Relaxed surfaces of AlIn3Te4Zn4P4 (R3m)

Miller indices refer to the conventional cell with roughly a = 8.4 Å, c = 20.8 Å. A slab's termination, or an adsorbate's site, needn't be the most stable one. Unless it was free, the lattice is the bulk crystal's, which may come from another functional.

A (10-14) slab (3 Al, 9 In, 12 P, 12 Te and 12 Zn atoms), relaxed in r2SCAN with the first 16 atoms held:
48
Lattice="8.3871 0 0 0 11.8985 0 0 0 25.2126" pbc="T T F"
Zn 4.194 0.249 11.408
Zn 0 0.258 11.39
Te 2.097 10.587 11.511
Te 6.291 10.587 11.511
P 2.191 4.624 11.624
P 6.196 4.624 11.624
In 0 5.978 11.709
Al 4.194 5.99 11.7
Zn 2.1 3.218 13.503
Zn 6.287 3.218 13.503
Te 4.194 1.645 13.621
P 4.194 7.447 13.639
Te 0 1.596 13.689
P 0 7.51 13.739
In 2.1 8.939 13.823
In 6.287 8.939 13.823
Te 2.108 4.391 7.01
Te 6.279 4.391 7.01
P 1.968 10.615 7.27
P 6.419 10.615 7.27
Zn 0 5.665 7.713
Zn 4.194 5.674 7.781
In 4.194 11.672 7.852
Al 0 11.687 7.985
Zn 2.079 9.268 9.16
Zn 6.308 9.268 9.16
Te 0 7.617 9.366
P 0 1.616 9.487
P 4.194 1.647 9.55
Te 4.194 7.592 9.493
In 2.104 3.064 9.562
In 6.283 3.064 9.562
Te 2.093 4.695 15.732
Te 6.295 4.695 15.732
Zn 4.194 6.341 15.731
Zn 0 6.353 15.797
P 1.997 10.536 15.811
P 6.39 10.536 15.811
Al 0 11.849 15.871
In 4.194 11.84 15.962
In 2.095 2.46 17.385
In 6.292 2.46 17.385
Zn 2.05 8.85 17.381
Zn 6.337 8.85 17.381
P 0 1.178 17.889
Te 4.194 7.589 18.049
P 4.194 1.319 18.134
Te 0 7.514 18.162

A (11-20) slab (3 Al, 9 In, 12 P, 12 Te and 12 Zn atoms), relaxed in r2SCAN:
48
Lattice="8.4398 0 0 0.105 11.898 0 0 0 26.9279" pbc="T T F"
Te 0.222 4.709 6.742
P 4.366 4.861 7.244
Zn 2.434 3.741 7.572
In 6.379 3.559 7.746
Te 2.321 1.505 9.01
Zn 0.373 6.271 9.025
P 2.394 7.418 9.082
Te 6.489 7.557 9.065
P 6.445 1.5 9.249
Al 4.272 6.005 9.329
Zn 4.52 0.347 9.686
In 0.027 0.18 9.864
Te 0.227 4.545 11.229
In 2.176 8.598 11.243
Zn 2.422 3.122 11.329
P 4.335 4.471 11.266
Zn 6.713 8.895 11.255
Te 4.488 10.368 11.371
In 6.366 2.935 11.474
P 0.183 10.289 11.562
Zn 4.52 0.059 13.464
P 6.522 1.307 13.464
Te 2.228 1.464 13.464
In 4.233 5.782 13.464
Zn 0.35 5.993 13.464
P 2.24 7.358 13.464
Te 6.573 7.435 13.464
Al 0.115 11.736 13.464
P 0.183 10.289 15.366
In 6.366 2.935 15.454
Zn 2.422 3.122 15.599
Te 4.488 10.368 15.557
Te 0.227 4.545 15.699
P 4.335 4.471 15.662
In 2.176 8.598 15.685
Zn 6.713 8.895 15.673
In 0.027 0.18 17.064
Zn 4.52 0.347 17.242
Al 4.272 6.005 17.599
P 6.445 1.5 17.678
P 2.394 7.418 17.846
Te 2.321 1.505 17.918
Zn 0.373 6.271 17.903
Te 6.489 7.557 17.863
In 6.379 3.559 19.181
Zn 2.434 3.741 19.356
P 4.366 4.861 19.684
Te 0.222 4.709 20.186

A (10-14) slab (3 Al, 9 In, 12 P, 12 Te and 12 Zn atoms), relaxed in r2SCAN with the first 16 atoms held:
48
Lattice="8.3871 0 0 0 11.8985 0 0 0 25.2057" pbc="T T F"
Zn 2.094 9.205 11.39
Zn 6.294 9.205 11.39
P 0 1.535 11.526
Te 0 7.631 11.508
P 4.194 1.598 11.626
Te 4.194 7.582 11.576
In 2.093 3.027 11.71
In 6.294 3.027 11.71
Zn 4.194 0.249 13.515
Zn 0 0.258 13.496
Te 2.097 10.587 13.618
Te 6.291 10.587 13.618
P 2.191 4.624 13.73
P 6.196 4.624 13.73
In 0 5.978 13.816
Al 4.194 5.99 13.806
Te 4.194 1.415 6.994
P 0 7.562 7.141
Te 0 1.291 7.245
P 4.194 7.626 7.215
Zn 2.105 2.669 7.792
Zn 6.282 2.669 7.792
In 2.065 8.777 7.867
In 6.322 8.777 7.867
Zn 0 6.332 9.116
Zn 4.194 6.342 9.153
Te 2.099 4.688 9.362
Te 6.288 4.688 9.362
Al 0 0.064 9.623
In 4.194 0.09 9.554
P 2.003 10.662 9.571
P 6.384 10.662 9.571
Te 0 1.717 15.745
Te 4.194 1.773 15.692
P 4.194 7.417 15.722
Zn 2.11 3.416 15.771
Zn 6.277 3.416 15.771
P 0 7.464 15.866
In 2.097 8.873 15.932
In 6.29 8.873 15.932
Al 0 11.483 17.28
Zn 0 5.795 17.444
Zn 4.194 5.79 17.364
In 4.194 11.494 17.415
P 1.974 10.413 17.984
P 6.413 10.413 17.984
Te 2.105 4.518 18.164
Te 6.282 4.518 18.164

A (10-11) slab (2 Al, 6 In, 8 P, 8 Te and 8 Zn atoms), relaxed in r2SCAN with the first 12 atoms held:
32
Lattice="8.3871 0 0 -4.1936 7.3242 0 0 0 28.0502" pbc="T T F"
P 0 0.08 13.015
P 4.194 0.073 13.133
Te -2.097 3.872 13.085
Te 2.097 3.872 13.085
Zn 0 5.207 13.9
Zn 4.194 5.225 13.89
In 2.093 1.194 14.025
In 6.294 1.194 14.025
Te 4.194 4.993 16.54
Te 0 5.073 16.512
P 2.191 1.335 16.597
P 6.196 1.335 16.597
In 1.978 0.946 8.227
Te 4.165 2.599 9.336
P 2.259 6.258 9.555
Te -0.001 2.539 9.674
P -2.184 6.363 10.001
Zn -2.153 4.051 10.369
Zn 2.183 4.107 10.433
In 0.246 7.316 10.622
Al 4.037 7.283 10.673
Al 4.183 2.405 17.395
Zn -2.095 6.439 17.401
Zn 2.093 6.439 17.449
In 0.025 2.392 17.484
P 3.927 2.589 19.719
Zn 4.36 0.381 20.012
P 0.174 2.627 20.025
In 6.229 3.429 20.016
Te 2.072 6.025 20.094
Te -2.136 6.297 20.112
Zn -0.217 0.398 20.168

A (10-11) slab (2 Al, 6 In, 8 P, 8 Te and 8 Zn atoms), relaxed in r2SCAN with the first 12 atoms held:
32
Lattice="8.3871 0 0 -4.1936 7.3242 0 0 0 28.0502" pbc="T T F"
P 0 0.08 13.015
P 4.194 0.073 13.133
Te -2.097 3.872 13.085
Te 2.097 3.872 13.085
Zn 0 5.207 13.9
Zn 4.194 5.225 13.89
In 2.093 1.194 14.025
In 6.294 1.194 14.025
Te 4.194 4.993 16.54
Te 0 5.073 16.512
P 2.191 1.335 16.597
P 6.196 1.335 16.597
In 1.984 0.974 8.199
Te 4.156 2.604 9.421
P 2.256 6.267 9.535
Te 0.016 2.549 9.704
P -2.184 6.362 9.947
Zn -2.144 4.05 10.343
Zn 2.175 4.129 10.44
In 0.231 7.292 10.62
Al 4.045 7.275 10.667
Al 4.181 2.406 17.412
Zn -2.096 6.439 17.4
In 0.026 2.393 17.489
Zn 2.093 6.438 17.454
P 3.924 2.606 19.742
Zn 4.347 0.388 20.031
P 0.201 2.633 20.032
In 6.242 3.414 20.015
Te 2.071 6.036 20.095
Te -2.131 6.303 20.099
Zn -0.211 0.398 20.169

A (10-17) slab (4 Al, 12 In, 16 P, 16 Te and 16 Zn atoms), relaxed in r2SCAN with the first 26 atoms held:
64
Lattice="8.3871 0 0 -4.1936 18.3035 0 0 0 24.5527" pbc="T T F"
In 0 16.423 10.275
Al 4.194 16.433 10.263
Te 0 5.922 10.391
Te 4.194 5.89 10.469
P -2.191 15.086 10.504
P 2.191 15.086 10.504
Zn 0 10.783 11.283
Zn 4.194 10.779 11.302
In 2.093 1.488 11.649
In 6.294 1.488 11.649
Te -2.097 9.284 11.762
Te 2.097 9.284 11.762
P 4.194 18.298 11.813
P 4.194 0.078 11.896
Zn -2.1 14.151 12.656
Zn 2.1 14.151 12.656
In 0 4.845 13.018
Al 4.194 4.855 13.006
Te 4.194 12.647 13.134
P 2.191 3.508 13.247
P 6.196 3.508 13.247
Te 0 12.615 13.212
Zn 0 17.505 14.045
Zn 4.194 17.509 14.026
In 2.1 8.214 14.392
In 6.287 8.214 14.392
Te -0.001 16.925 7.331
P 1.959 8.236 7.582
P 6.428 8.236 7.582
Te 4.193 16.899 7.587
Zn 2.115 0.004 7.749
Zn 6.27 0.004 7.749
In 4.194 9.347 7.876
Al 0 9.433 8.023
Te 2.096 2.398 8.675
Te 6.287 2.398 8.675
P 0 11.606 8.986
P 4.194 11.616 9.018
Zn -0.002 3.796 9.091
Zn 4.192 3.78 9.137
In -2.109 12.929 9.297
In 2.109 12.929 9.297
Zn 2.088 7.49 9.807
Zn 6.299 7.49 9.808
P 4.194 6.729 14.421
Te -2.098 15.993 14.47
Te 2.098 15.993 14.47
P 0 6.809 14.561
Zn 2.126 2.483 15.48
Zn 6.26 2.483 15.48
Al 0 11.255 15.783
Te 0 1.011 15.86
Te 4.193 0.952 15.943
In 4.193 11.254 15.922
P -1.991 10.028 16.099
P 1.991 10.028 16.099
Zn 0 5.444 16.444
Zn 4.193 5.43 16.365
In -2.096 14.106 16.575
In 2.098 14.107 16.575
Te 2.109 4.37 17.383
Te 6.277 4.37 17.383
P 0.001 13.039 17.362
P 4.194 13.253 17.577
